Relaxed surfaces of Cs2Nd2SSe3 (R-3m)

Miller indices refer to the conventional cell with roughly a = 8.6 Å, c = 24.8 Å. A slab's termination, or an adsorbate's site, needn't be the most stable one. Unless it was free, the lattice is the bulk crystal's, which may come from another functional.

A (01-12) slab (8 Cs, 8 Nd, 4 S and 12 Se atoms), relaxed in r2SCAN+rVV10 with the first 16 atoms held:
32
Lattice="8.6274 0 0 0 9.6679 0 0 0 26.5214" pbc="T T F"
S 0 4.819 11.318
Se 4.314 4.94 11.384
Nd 2.157 2.909 11.623
Nd 6.471 2.909 11.623
Cs 2.157 7.743 11.623
Cs 6.471 7.743 11.623
Se 0 0.878 11.862
S 4.314 0.999 11.928
Se 2.152 3.011 14.594
Se 6.476 3.011 14.594
Nd 0 0.985 14.825
Nd 4.314 0.985 14.825
Cs 0 5.818 14.825
Cs 4.314 5.818 14.825
Se 2.152 8.626 15.056
Se 6.476 8.626 15.056
Cs 0 0.089 8.04
Se 2.151 6.851 8.159
Se 6.476 6.851 8.159
Cs 4.314 0.085 8.252
Se 2.164 2.892 8.63
Se 6.464 2.892 8.63
Nd 0 4.947 8.626
Nd 4.314 4.966 8.558
S 4.314 0.887 17.686
Se 0 1.007 17.841
Nd 2.151 8.596 17.872
Nd 6.476 8.596 17.872
S 0 6.816 18.143
Cs 2.172 3.801 18.261
Cs 6.455 3.801 18.261
Se 4.314 6.71 18.367

A (10-14) slab (12 Cs, 12 Nd, 6 S and 18 Se atoms), relaxed in r2SCAN+rVV10:
48
Lattice="8.6274 0 0 0 12.9577 0 0 0 30.7135" pbc="T T F"
Cs 6.224 9.661 8.219
Nd 2.361 3.86 8.617
Se 6.417 6.459 8.612
Se 2.221 6.56 8.564
Se 0.13 3.379 10.085
S 4.179 3.516 10.416
Nd 8.553 6.447 10.467
Nd 4.402 6.489 10.624
Cs 0.008 12.84 10.633
Cs 4.288 12.821 10.682
Se 8.603 9.418 10.848
S 4.354 9.357 11.066
Se 2.116 6.44 12.614
Se 6.529 6.378 12.663
Nd 2.147 9.312 12.906
Cs 6.534 2.888 12.958
Nd 6.498 9.319 12.97
Cs 2.059 2.955 13.104
Se 2.156 12.332 13.303
Se 6.47 12.315 13.297
S 0.008 9.394 14.875
Se 4.32 9.298 14.996
Cs 0.037 5.744 15.357
Cs 4.29 5.744 15.357
Nd 0.005 12.223 15.357
Nd 4.309 12.223 15.357
Se 4.32 2.19 15.717
S 0.008 2.095 15.838
Se 2.156 12.114 17.411
Se 6.47 12.132 17.417
Cs 2.059 8.534 17.61
Nd 6.498 2.17 17.743
Nd 2.147 2.176 17.808
Cs 6.534 8.601 17.755
Se 2.116 5.049 18.1
Se 6.529 5.111 18.05
S 4.354 2.132 19.647
Se 8.603 2.07 19.865
Cs 4.288 11.626 20.032
Nd 4.402 5 20.09
Cs 0.008 11.606 20.081
Nd 8.553 5.042 20.246
S 4.179 7.973 20.298
Se 0.13 8.11 20.629
Se 2.221 4.929 22.149
Se 6.417 5.029 22.101
Nd 2.361 7.628 22.096
Cs 6.224 1.828 22.495

A (0001) slab (8 Cs, 8 Nd, 4 S and 12 Se atoms), relaxed in r2SCAN+rVV10 with the first 12 atoms held:
32
Lattice="8.6274 0 0 -4.3137 7.4716 0 0 0 32.9521" pbc="T T F"
S 0 0 13.813
Se 4.314 0.006 13.951
Se 2.162 3.733 13.951
Se 6.465 3.733 13.951
Cs 2.157 1.245 16.476
Cs 6.471 1.245 16.476
Cs 0 4.981 16.476
Cs 4.314 4.981 16.476
Se 0 2.484 19.001
Se -2.162 6.229 19.001
Se 2.162 6.229 19.001
S 4.314 2.491 19.139
Cs -2.032 3.86 8.572
Cs 2.032 3.86 8.572
Se 2.158 1.248 10.688
Se 6.469 1.248 10.688
Se 4.314 4.993 10.702
S 0 4.959 10.898
Nd 0 2.451 12.349
Nd 4.314 2.47 12.312
Nd -2.159 6.258 12.334
Nd 2.159 6.258 12.334
Nd 2.175 3.749 20.596
Nd 6.453 3.749 20.596
Nd 0 7.456 20.632
Nd 4.314 7.45 20.658
S 0 4.976 21.993
Se 2.145 1.251 22.278
Se 6.482 1.251 22.278
Se 4.314 4.974 22.269
Cs 0 2.845 24.365
Cs 4.314 2.469 24.494

A (02-21) slab (12 Cs, 12 Nd, 6 S and 18 Se atoms), relaxed in r2SCAN+rVV10 with the first 20 atoms held:
48
Lattice="8.6274 0 0 -4.3137 16.7582 0 0 0 27.4629" pbc="T T F"
Cs 0 7.824 11.884
Cs 4.314 7.824 11.884
Cs -2.157 16.203 11.884
Cs 2.157 16.203 11.884
Se 2.152 5.141 12.743
Se 6.476 5.141 12.743
S 4.314 13.384 12.72
Se 0 13.521 12.734
Nd 0 3.357 13.731
Nd 4.314 3.357 13.731
Nd -2.157 11.736 13.731
Nd 2.157 11.736 13.731
Se 2.152 1.573 14.719
Se 6.476 1.573 14.719
Se 4.314 9.95 14.729
S 0 10.087 14.743
Cs 2.157 7.269 15.579
Cs 6.471 7.269 15.579
Cs 0 15.648 15.579
Cs 4.314 15.648 15.579
Cs 1.981 7.898 7.992
Cs 0.015 16.525 8.081
Se 4.277 5.466 8.933
Se -2.132 13.957 9.008
Se 2.133 13.953 9.026
S 0.05 5.434 9.196
Nd 6.485 4.055 10.142
Nd -0.01 12.407 10.138
Nd 2.162 3.965 10.182
Nd 4.323 12.477 10.176
Se 2.166 10.479 10.933
S 4.34 2.199 11.031
Se -2.164 10.533 11.047
Se -0.023 2.112 11.057
S 4.342 4.445 16.323
Se 2.189 12.942 16.416
Se -0.022 4.656 16.521
Se -2.187 12.996 16.529
Nd 2.185 2.75 17.282
Nd 6.462 2.658 17.321
Nd 4.302 11.006 17.347
Nd 0.008 11.069 17.258
S 0.048 1.286 18.249
Se -2.123 9.539 18.448
Se 4.275 1.23 18.534
Se 2.118 9.537 18.467
Cs -2.365 15.572 19.458
Cs -0.015 7.061 19.556
